Relaxed point defects in TiO2 (Pbca)

Each is one defect in a periodic cell, named by the atoms that it adds and removes. Nearby atoms may have rearranged, and its site needn't be the most stable one. Unless it was free, the lattice is the bulk crystal's, which may come from another functional.

One interstitial H atom (HO64Ti32, charge +1), loosely relaxed in r2SCAN:
97
Lattice="9.1879 -5.4538 0 -9.1879 -5.4538 0 0 -5.4538 -10.2704" pbc="T T T"
O 2.104 -14.271 -10.073
O -6.741 -11.516 -10.081
O 2.472 -11.525 -10.082
O 2.123 -8.792 -10.08
H -0.672 -14.719 -9.713
Ti -1.176 -11.444 -9.555
Ti 5.762 -8.723 -9.567
Ti -1.275 -6.17 -9.586
Ti -3.462 -8.768 -9.548
O -0.071 -15.415 -9.379
O -4.687 -12.812 -9.336
O 4.493 -12.832 -9.321
O 0.089 -10.089 -9.328
O -0.078 -12.816 -8.636
O -4.518 -10.099 -8.636
O 4.684 -10.085 -8.645
O -0.084 -7.344 -8.635
Ti -5.797 -11.464 -8.401
Ti 3.425 -11.426 -8.41
Ti 1.199 -8.73 -8.403
Ti 1.272 -14.112 -8.339
O -2.121 -11.522 -7.88
O -2.475 -8.802 -7.891
O 6.729 -8.8 -7.893
O -2.141 -6.091 -7.888
O -7.109 -10.312 -7.558
O 2.489 -13.004 -7.502
O 2.12 -10.3 -7.524
O 2.473 -7.575 -7.521
Ti -1.184 -13.113 -6.995
Ti -3.406 -10.394 -6.993
Ti 5.793 -10.377 -6.994
Ti -1.195 -7.678 -6.973
O 4.508 -11.718 -6.761
O -9.071 -8.986 -6.752
O 0.096 -9.005 -6.761
O 4.487 -6.271 -6.761
O -0.09 -11.725 -6.076
O -4.492 -8.999 -6.076
O 4.694 -8.995 -6.082
O -0.103 -6.271 -6.082
Ti 1.193 -10.389 -5.833
Ti 3.408 -7.66 -5.83
Ti -5.739 -7.645 -5.807
Ti 1.177 -4.942 -5.834
O -2.473 -10.309 -5.316
O -2.116 -7.589 -5.308
O 7.072 -7.58 -5.318
O -2.473 -4.853 -5.32
O -7.051 -8.787 -4.952
O 2.475 -6.058 -4.953
O 2.486 -11.508 -4.945
O 2.119 -8.786 -4.95
Ti -1.178 -11.442 -4.433
Ti -3.391 -8.748 -4.415
Ti 5.782 -8.71 -4.432
Ti -1.192 -5.981 -4.43
O 0.099 -10.097 -4.191
O -4.677 -7.37 -4.186
O 4.498 -7.37 -4.191
O 0.101 -4.645 -4.198
O -0.093 -7.363 -3.514
O -4.499 -4.64 -3.514
O 4.691 -4.649 -3.508
O -0.087 -1.922 -3.513
Ti 1.18 -8.702 -3.278
Ti -5.755 -5.992 -3.277
Ti 3.414 -5.99 -3.269
Ti 1.22 -3.273 -3.28
O 7.077 -6.065 -2.754
O -2.471 -3.341 -2.753
O -2.473 -8.796 -2.742
O -2.12 -6.064 -2.749
O 2.113 -10.315 -2.385
O -6.709 -7.582 -2.386
O 2.471 -7.587 -2.378
O 2.122 -4.857 -2.385
Ti -1.188 -7.645 -1.875
Ti -3.408 -4.924 -1.86
Ti -1.153 -2.218 -1.906
Ti 5.791 -4.953 -1.847
O 0.094 -8.999 -1.626
O -4.692 -6.27 -1.62
O 4.497 -6.283 -1.621
O 0.105 -3.555 -1.629
O -0.097 -6.269 -0.94
O -4.512 -3.555 -0.942
O 4.687 -3.547 -0.947
O -0.098 -0.837 -0.92
Ti 1.214 -10.408 -0.756
Ti -5.777 -7.664 -0.709
Ti 3.389 -7.659 -0.699
Ti 1.187 -4.933 -0.703
O -2.065 -7.643 -0.157
O -2.492 -4.883 -0.177
O 6.697 -4.877 -0.172
O -2.139 -2.155 -0.198

One interstitial H atom (HO64Ti32, charge -1), loosely relaxed in r2SCAN:
97
Lattice="9.1879 -5.4538 0 -9.1879 -5.4538 0 0 -5.4538 -10.2704" pbc="T T T"
O 2.473 -11.517 -10.099
O 2.112 -8.784 -10.12
O 2.103 -14.251 -10.046
O -6.75 -11.545 -10.047
Ti -1.2 -11.451 -9.583
Ti -3.42 -8.732 -9.576
Ti 5.772 -8.685 -9.588
Ti -1.256 -5.99 -9.556
O 0.087 -10.1 -9.356
O -4.685 -12.803 -9.347
O 4.49 -12.826 -9.329
O 0.024 -15.552 -9.247
O 4.677 -10.082 -8.662
O -0.124 -7.366 -8.661
O -0.105 -12.82 -8.639
O -4.512 -10.094 -8.648
Ti 1.166 -8.696 -8.464
Ti 1.19 -14.144 -8.364
Ti -5.785 -11.445 -8.408
Ti 3.437 -11.415 -8.417
O -2.132 -11.51 -7.898
O -2.503 -8.783 -7.892
O 6.699 -8.785 -7.886
O -2.152 -6.075 -7.876
O 2.103 -10.296 -7.57
O 2.469 -7.577 -7.567
O 2.461 -13.021 -7.516
O -7.076 -10.3 -7.515
Ti -1.205 -13.103 -7.01
Ti -3.421 -10.378 -6.993
Ti 5.78 -10.352 -6.959
Ti -1.212 -7.649 -7.011
O 4.492 -11.717 -6.774
O 0.031 -9.033 -6.836
O 4.499 -6.271 -6.768
O -9.104 -8.986 -6.736
O -0.128 -11.716 -6.101
O -4.51 -8.995 -6.075
O 4.668 -9.01 -6.066
O -0.082 -6.289 -6.093
Ti 1.144 -10.358 -5.926
Ti 3.357 -7.647 -5.853
Ti -5.793 -7.636 -5.832
Ti 1.175 -4.926 -5.837
O -2.48 -10.303 -5.318
O -2.128 -7.582 -5.324
O 7.062 -7.563 -5.321
O -2.451 -4.845 -5.338
O 1.957 -8.66 -5.164
O 2.442 -11.503 -5.024
O -7.079 -8.778 -4.958
O 2.493 -6.031 -4.964
Ti -1.194 -11.43 -4.439
Ti -3.442 -8.683 -4.426
Ti 5.802 -8.718 -4.437
Ti -1.119 -6.069 -4.396
O 0.126 -10.125 -4.202
O 4.464 -7.407 -4.188
O -4.708 -7.339 -4.205
O 0.103 -4.661 -4.192
H 2.866 -9.669 -3.773
O -0.083 -7.41 -3.509
O 9.089 -7.366 -3.511
O -4.359 -4.691 -3.528
O 4.675 -4.647 -3.517
Ti 3.409 -6.008 -3.275
Ti -5.86 -5.84 -3.326
Ti 1.188 -3.256 -3.272
Ti 1.355 -8.934 -3.239
O -2.479 -8.791 -2.759
O 7.066 -6.049 -2.755
O -2.095 -6.076 -2.745
O -2.472 -3.315 -2.743
O -6.705 -7.602 -2.421
O 2.482 -7.63 -2.376
O 2.108 -4.882 -2.396
O 1.975 -10.515 -2.211
Ti -1.119 -7.689 -1.901
Ti -3.397 -4.958 -1.878
Ti 5.771 -4.918 -1.876
Ti -1.187 -2.2 -1.863
O 0.122 -9.029 -1.606
O 4.492 -6.273 -1.625
O -4.73 -6.225 -1.628
O 0.089 -3.548 -1.632
O 4.681 -3.523 -0.958
O -0.086 -6.29 -0.945
O -4.517 -3.553 -0.949
O -0.151 -0.826 -0.897
Ti -5.794 -7.615 -0.753
Ti 3.401 -7.662 -0.694
Ti 1.191 -4.943 -0.712
Ti 1.107 -10.383 -0.567
O -2.115 -7.586 -0.188
O -2.472 -4.853 -0.176
O 6.686 -4.852 -0.191
O -2.154 -2.134 -0.185

One interstitial H atom (HO64Ti32, charge +1), relaxed in HSE06:
97
Lattice="9.1879 -5.4538 0 -9.1879 -5.4538 0 0 -5.4538 -10.2704" pbc="T T T"
O 2.096 -14.267 -10.079
O -6.735 -11.512 -10.09
O 2.479 -11.523 -10.09
O 2.115 -8.792 -10.088
H -0.665 -14.718 -9.717
Ti 5.758 -8.71 -9.557
Ti -1.284 -6.165 -9.582
Ti -1.171 -11.435 -9.545
Ti -3.467 -8.758 -9.535
O -0.07 -15.417 -9.388
O -4.696 -12.818 -9.35
O 4.486 -12.837 -9.334
O 0.096 -10.095 -9.341
O -0.083 -12.821 -8.622
O -4.512 -10.104 -8.622
O 4.69 -10.089 -8.631
O -0.095 -7.353 -8.627
Ti -5.799 -11.453 -8.409
Ti 3.426 -11.411 -8.42
Ti 1.196 -8.717 -8.412
Ti 1.273 -14.1 -8.345
O -2.114 -11.524 -7.872
O -2.482 -8.804 -7.88
O 6.72 -8.802 -7.884
O -2.137 -6.092 -7.885
O -7.113 -10.31 -7.564
O 2.496 -13.01 -7.508
O 2.114 -10.302 -7.53
O 2.479 -7.578 -7.528
Ti -1.18 -13.127 -6.987
Ti -3.405 -10.408 -6.984
Ti 5.789 -10.39 -6.982
Ti -1.193 -7.689 -6.968
O 4.501 -11.715 -6.774
O -9.065 -8.982 -6.765
O 0.1 -9 -6.776
O 4.484 -6.268 -6.776
O -0.093 -11.721 -6.062
O -4.486 -8.996 -6.06
O 4.699 -8.992 -6.064
O -0.109 -6.268 -6.069
Ti 1.191 -10.4 -5.841
Ti -5.735 -7.66 -5.811
Ti 3.412 -7.671 -5.838
Ti 1.173 -4.954 -5.843
O -2.479 -10.31 -5.309
O -2.107 -7.589 -5.303
O 7.08 -7.583 -5.311
O -2.48 -4.855 -5.312
O 2.493 -11.508 -4.951
O -7.058 -8.788 -4.956
O 2.113 -8.785 -4.957
O 2.481 -6.058 -4.961
Ti -1.174 -11.431 -4.424
Ti -3.39 -8.734 -4.409
Ti 5.78 -8.697 -4.422
Ti -1.189 -5.969 -4.423
O 0.105 -10.101 -4.204
O -4.679 -7.374 -4.199
O 4.494 -7.374 -4.205
O 0.106 -4.649 -4.213
O -0.097 -7.366 -3.501
O 4.697 -4.651 -3.496
O -4.493 -4.645 -3.497
O -0.091 -1.925 -3.499
Ti 1.177 -8.687 -3.288
Ti -5.749 -5.982 -3.287
Ti 3.416 -5.977 -3.279
Ti 1.219 -3.261 -3.289
O -2.479 -8.793 -2.738
O -2.112 -6.064 -2.742
O 7.082 -6.062 -2.749
O -2.477 -3.341 -2.743
O 2.105 -10.318 -2.387
O -6.701 -7.583 -2.395
O 2.478 -7.587 -2.386
O 2.115 -4.856 -2.394
Ti -1.186 -7.656 -1.868
Ti -1.15 -2.227 -1.901
Ti 5.788 -4.962 -1.844
Ti -3.408 -4.937 -1.847
O 0.098 -8.993 -1.64
O -4.695 -6.267 -1.634
O 4.493 -6.277 -1.635
O 0.108 -3.549 -1.643
O -0.103 -6.264 -0.928
O -4.507 -3.552 -0.925
O 4.691 -3.542 -0.931
O -0.103 -0.828 -0.906
Ti 1.214 -10.413 -0.766
Ti -5.776 -7.676 -0.72
Ti 3.392 -7.671 -0.708
Ti 1.183 -4.944 -0.714
O -2.066 -7.64 -0.155
O -2.495 -4.882 -0.168
O 6.688 -4.879 -0.167
O -2.129 -2.152 -0.186

One interstitial H atom (HO64Ti32, atomic moments summing to 0.9 μB), loosely relaxed in HSE06:
97
Lattice="9.1879 -5.4538 0 -9.1879 -5.4538 0 0 -5.4538 -10.2704" pbc="T T T"
O 2.111 -14.256 -10.079
O -6.743 -11.505 -10.084
O 2.479 -11.52 -10.086
O 2.109 -8.794 -10.092
H -0.637 -14.669 -9.747
Ti -1.172 -11.446 -9.55
Ti -3.432 -8.739 -9.56
Ti 5.752 -8.733 -9.573
Ti -1.264 -6.112 -9.553
O -0.045 -15.361 -9.402
O -4.703 -12.816 -9.359
O 4.497 -12.831 -9.34
O 0.095 -10.105 -9.342
O -0.073 -12.812 -8.616
O -4.502 -10.11 -8.624
O 4.687 -10.086 -8.626
O -0.067 -7.394 -8.587
Ti 1.28 -14.107 -8.356
Ti -5.782 -11.461 -8.411
Ti 3.422 -11.416 -8.414
Ti 1.166 -8.72 -8.404
O -2.111 -11.526 -7.874
O -2.473 -8.805 -7.885
O 6.72 -8.801 -7.895
O -2.141 -6.097 -7.812
O -7.11 -10.31 -7.564
O 2.505 -13.017 -7.509
O 2.119 -10.327 -7.513
O 2.5 -7.581 -7.518
Ti -1.18 -13.132 -6.991
Ti -3.404 -10.405 -6.996
Ti 5.797 -10.404 -6.982
Ti -1.188 -7.695 -6.972
O 4.494 -11.717 -6.766
O -9.066 -8.985 -6.767
O 4.492 -6.266 -6.77
O 0.105 -9.02 -6.75
O -0.093 -11.728 -6.06
O -4.482 -8.994 -6.066
O 4.703 -8.99 -6.06
O -0.098 -6.274 -6.057
Ti 1.193 -10.407 -5.84
Ti -5.738 -7.662 -5.808
Ti 3.41 -7.674 -5.847
Ti 1.181 -4.956 -5.845
O -2.478 -10.313 -5.312
O -2.102 -7.594 -5.295
O 7.077 -7.586 -5.318
O -2.478 -4.856 -5.303
O -7.058 -8.792 -4.957
O 2.118 -8.792 -4.952
O 2.482 -6.063 -4.964
O 2.492 -11.519 -4.945
Ti -1.17 -11.438 -4.42
Ti -3.386 -8.735 -4.418
Ti 5.778 -8.692 -4.422
Ti -1.19 -5.97 -4.426
O 0.103 -10.109 -4.195
O -4.678 -7.377 -4.198
O 4.497 -7.371 -4.198
O 0.106 -4.651 -4.215
O -0.092 -7.367 -3.501
O -4.498 -4.648 -3.503
O 4.686 -4.646 -3.512
O -0.095 -1.93 -3.513
Ti 1.182 -8.689 -3.286
Ti -5.751 -5.984 -3.282
Ti 3.421 -5.972 -3.276
Ti 1.199 -3.251 -3.288
O 7.071 -6.069 -2.752
O -2.48 -8.791 -2.745
O -2.112 -6.068 -2.743
O -2.481 -3.352 -2.75
O 2.106 -10.317 -2.387
O -6.711 -7.581 -2.397
O 2.477 -7.591 -2.386
O 2.112 -4.859 -2.394
Ti -1.185 -7.649 -1.867
Ti -3.41 -4.936 -1.85
Ti -1.171 -2.218 -1.869
Ti 5.79 -4.945 -1.849
O 0.099 -8.986 -1.643
O -4.701 -6.267 -1.638
O 4.484 -6.272 -1.64
O 0.105 -3.554 -1.648
O -0.1 -6.267 -0.931
O -4.508 -3.557 -0.929
O 4.665 -3.529 -0.949
O -0.094 -0.823 -0.94
Ti 1.203 -10.422 -0.767
Ti -5.792 -7.674 -0.714
Ti 3.402 -7.666 -0.706
Ti 1.187 -4.932 -0.716
O -2.065 -7.63 -0.159
O -2.499 -4.901 -0.174
O 6.641 -4.825 -0.204
O -2.14 -2.208 -0.226

One interstitial H atom (HO64Ti32, charge -1), relaxed in HSE06:
97
Lattice="9.1879 -5.4538 0 -9.1879 -5.4538 0 0 -5.4538 -10.2704" pbc="T T T"
O 2.096 -14.246 -10.05
O -6.742 -11.542 -10.054
O 2.48 -11.516 -10.105
O 2.101 -8.786 -10.12
Ti -1.199 -11.442 -9.58
Ti -3.421 -8.72 -9.568
Ti 5.772 -8.67 -9.586
Ti -1.25 -5.978 -9.546
O -4.687 -12.806 -9.357
O 0.092 -10.105 -9.368
O 0.029 -15.552 -9.264
O 4.487 -12.828 -9.341
O 4.681 -10.085 -8.653
O -0.108 -12.821 -8.624
O -4.507 -10.097 -8.636
O -0.123 -7.371 -8.645
Ti 1.167 -8.687 -8.465
Ti 1.19 -14.13 -8.371
Ti -5.784 -11.433 -8.416
Ti 3.44 -11.404 -8.424
O -2.126 -11.508 -7.893
O -2.509 -8.783 -7.885
O 6.691 -8.782 -7.882
O -2.142 -6.075 -7.871
O 2.1 -10.299 -7.569
O 2.478 -7.575 -7.574
O 2.468 -13.023 -7.519
O -7.083 -10.299 -7.52
Ti -1.204 -13.115 -7.003
Ti -3.423 -10.39 -6.985
Ti 5.779 -10.363 -6.952
Ti -1.208 -7.664 -7.003
O 0.088 -14.435 -6.751
O -4.695 -11.719 -6.781
O 4.487 -11.712 -6.787
O 0.037 -9.031 -6.842
O -0.132 -11.711 -6.088
O -4.506 -8.991 -6.062
O 4.673 -9.007 -6.059
O -0.086 -6.287 -6.082
Ti 1.146 -10.369 -5.929
Ti 3.359 -7.662 -5.861
Ti -5.789 -7.645 -5.835
Ti 1.172 -4.937 -5.847
O -2.484 -10.306 -5.313
O -2.122 -7.585 -5.32
O 7.069 -7.569 -5.314
O -2.462 -4.847 -5.336
O 1.964 -8.662 -5.164
O 2.454 -11.5 -5.022
O -7.085 -8.776 -4.962
O 2.498 -6.032 -4.969
Ti -1.192 -11.423 -4.432
Ti -3.446 -8.672 -4.421
Ti 5.793 -8.712 -4.432
Ti -1.112 -6.06 -4.389
O 0.134 -10.134 -4.209
O 4.462 -7.407 -4.204
O -4.71 -7.345 -4.218
O 0.108 -4.666 -4.206
H 2.865 -9.657 -3.788
O -0.091 -7.409 -3.497
O -4.372 -4.684 -3.51
O 4.677 -4.651 -3.506
O -0.104 -1.917 -3.495
Ti 3.412 -5.999 -3.285
Ti -5.863 -5.833 -3.323
Ti 1.185 -3.245 -3.279
Ti 1.349 -8.926 -3.242
O -2.488 -8.792 -2.756
O -2.098 -6.069 -2.747
O 7.072 -6.049 -2.749
O -2.48 -3.312 -2.739
O -6.707 -7.608 -2.415
O 2.494 -7.64 -2.382
O 2.104 -4.885 -2.402
O 1.979 -10.495 -2.219
Ti -1.119 -7.694 -1.905
Ti -3.405 -4.972 -1.876
Ti 5.768 -4.929 -1.872
Ti -1.187 -2.215 -1.855
O 0.119 -9.022 -1.618
O 4.488 -6.27 -1.64
O -4.737 -6.225 -1.631
O 0.092 -3.545 -1.646
O -0.092 -6.287 -0.936
O -4.514 -3.549 -0.933
O 4.684 -3.52 -0.947
O -0.154 -0.824 -0.884
Ti -5.789 -7.631 -0.754
Ti 3.408 -7.672 -0.698
Ti 1.188 -4.955 -0.719
Ti 1.105 -10.392 -0.576
O -2.11 -7.585 -0.187
O -2.481 -4.856 -0.174
O 6.679 -4.855 -0.188
O -2.144 -2.135 -0.177
